Relaxed point defects in Mo3VO6 (R3)

Each is one defect in a periodic cell, named by the atoms that it adds and removes. Nearby atoms may have rearranged, and its site needn't be the most stable one. Unless it was free, the lattice is the bulk crystal's, which may come from another functional.

One O vacancy (Mo24O47V8, net moment 8 μB), relaxed in r2SCAN+U:
79
Lattice="5.2347 9.0667 0 0 -18.1335 0 0 6.0445 -9.7411" pbc="T T T"
Mo 2.626 -7.554 -9.702
Mo 0.006 -3.02 -9.706
Mo 2.631 1.512 -9.712
Mo 5.229 -2.942 -9.629
V 0.007 -6.055 -9.288
V 2.647 -1.545 -9.283
V 2.625 7.552 -9.283
V 5.233 12.102 -9.293
O 1.855 -9.027 -8.313
O 1.737 -6.158 -8.315
O 4.482 -4.501 -8.316
O 1.678 -2.943 -8.33
O 1.894 0.005 -8.335
O 4.284 1.538 -8.333
O 1.746 2.894 -8.322
O 4.483 4.566 -8.32
O 1.685 6.112 -8.303
O 4.362 7.439 -8.311
O 4.279 10.645 -8.314
Mo 2.634 -4.532 -7.272
Mo 5.208 -0.111 -7.342
Mo 0.018 -0.002 -7.28
Mo 2.625 4.517 -7.277
Mo 2.612 -7.56 -6.894
Mo 0.007 -3.031 -6.891
Mo 5.204 -2.976 -6.939
Mo 2.627 1.487 -6.904
O 0.784 -7.776 -5.858
O 0.751 -10.461 -5.825
O 3.373 -5.914 -5.817
O 1.056 -4.505 -5.817
O 3.434 -3.195 -5.807
O 0.753 -1.384 -5.816
O 3.661 0.005 -5.84
O 0.83 1.34 -5.816
O 3.372 3.134 -5.818
O 1.059 4.578 -5.822
O 3.448 5.868 -5.819
O 3.68 9.106 -5.827
Mo 0.009 -15.104 -4.841
Mo 2.622 -10.576 -4.845
Mo 0.006 -6.066 -4.849
Mo 2.614 -1.517 -4.829
V 2.621 -4.537 -4.417
V 0.004 0.007 -4.421
V 5.232 -0.01 -4.448
V 2.625 4.534 -4.427
O 1.736 -9.175 -3.461
O 1.66 -5.99 -3.453
O 4.472 1.547 -3.455
O 4.367 4.418 -3.461
O 4.271 7.634 -3.452
O 1.863 -12.035 -3.445
O 4.474 -7.506 -3.443
O 4.352 -4.644 -3.448
O 1.848 -2.981 -3.437
O 4.268 -1.438 -3.443
O 1.729 -0.109 -3.446
O 1.661 3.098 -3.446
Mo 0.005 -12.082 -2.407
Mo 2.621 -7.562 -2.392
Mo 2.623 1.512 -2.403
Mo 5.231 6.056 -2.398
Mo 0.009 -15.103 -2.025
Mo 2.62 -10.565 -2.028
Mo 0.005 -6.044 -2.029
Mo 2.602 -1.505 -2.014
O 0.759 -13.461 -0.944
O 0.824 -10.746 -0.945
O 3.388 -8.923 -0.908
O 1.048 -7.524 -0.949
O 3.451 -6.235 -0.928
O 0.752 -4.393 -0.942
O 3.666 -2.979 -0.946
O 0.792 -1.649 -0.924
O 3.37 0.134 -0.937
O 1.052 1.565 -0.937
O 3.444 2.85 -0.941
O 3.652 6.086 -0.95
